Relaxed surfaces of BaNi2Cu3 (P6/mmm)

Miller indices refer to the conventional cell with roughly a = 5.3 Å, c = 4.0 Å. A slab's termination, or an adsorbate's site, needn't be the most stable one. Unless it was free, the lattice is the bulk crystal's, which may come from another functional.

A (10-10) slab (4 Ba, 12 Cu and 8 Ni atoms), relaxed in RPBE:
24
Lattice="6.7218 0 0 1.8325 6.4672 0 0 0 25.0871" pbc="T T F"
Ba 4.277 3.234 7.942
Cu 0.916 3.234 8.225
Ni 1.969 1.51 9.597
Ni 6.585 4.957 9.597
Cu 4.361 0.859 10.23
Cu 6.449 2.437 10.228
Cu 2.105 4.03 10.228
Cu 4.193 5.608 10.23
Ni 0 0 10.542
Ni 4.277 3.234 11.111
Cu 5.55 1.541 12.544
Ba 2.058 1.563 12.544
Cu 3.004 4.927 12.544
Ba 6.497 4.904 12.544
Ni 4.277 3.234 13.976
Ni 0 0 14.546
Cu 4.361 0.859 14.857
Cu 6.449 2.437 14.859
Cu 2.105 4.03 14.859
Cu 4.193 5.608 14.857
Ni 1.969 1.51 15.49
Ni 6.585 4.957 15.49
Cu 0.916 3.234 16.862
Ba 4.277 3.234 17.145

A (10-10) slab with H added as an adsorbate (4 Ba, 12 Cu, 1 H and 8 Ni atoms), relaxed in RPBE with the first 14 atoms held:
25
Lattice="6.7218 0 0 1.8325 6.4672 0 0 0 25.0871" pbc="T T F"
Ba 4.277 3.234 6.692
Cu 0.916 3.234 6.975
Ni 1.969 1.51 8.347
Ni 6.585 4.957 8.347
Cu 4.361 0.859 8.98
Cu 6.449 2.437 8.978
Cu 2.105 4.03 8.978
Cu 4.193 5.608 8.98
Ni 0 0 9.292
Ni 4.277 3.234 9.861
Cu 5.55 1.541 11.294
Ba 2.058 1.563 11.294
Cu 3.004 4.927 11.294
Ba 6.497 4.904 11.294
Ni 4.276 3.232 12.739
Ni 6.72 0.016 13.285
Cu 4.374 0.865 13.623
Cu 2.098 4.035 13.589
Cu 4.182 5.606 13.616
Cu 6.45 2.456 13.661
Ni 1.988 1.543 14.12
Ni 6.572 4.922 14.14
Cu 0.983 3.286 15.677
Ba 4.2 3.232 16.011
H 1.534 3.248 17.149

A (10-10) slab with H added as an adsorbate (4 Ba, 12 Cu, 1 H and 8 Ni atoms), relaxed in RPBE with the first 14 atoms held:
25
Lattice="6.7218 0 0 1.8325 6.4672 0 0 0 25.0871" pbc="T T F"
Ba 4.277 3.234 6.692
Cu 0.916 3.234 6.975
Ni 1.969 1.51 8.347
Ni 6.585 4.957 8.347
Cu 4.361 0.859 8.98
Cu 6.449 2.437 8.978
Cu 2.105 4.03 8.978
Cu 4.193 5.608 8.98
Ni 0 0 9.292
Ni 4.277 3.234 9.861
Cu 5.55 1.541 11.294
Ba 2.058 1.563 11.294
Cu 3.004 4.927 11.294
Ba 6.497 4.904 11.294
Ni 4.257 3.21 12.69
Ni 1.871 6.459 13.305
Cu 4.386 0.855 13.578
Cu 6.452 2.442 13.567
Cu 2.103 4.031 13.607
Cu 4.238 5.58 13.634
Ni 1.971 1.514 14.201
Ni 6.65 5.093 14.505
Cu 0.906 3.179 15.593
Ba 4.288 3.143 15.894
H 6.716 4.507 16.082
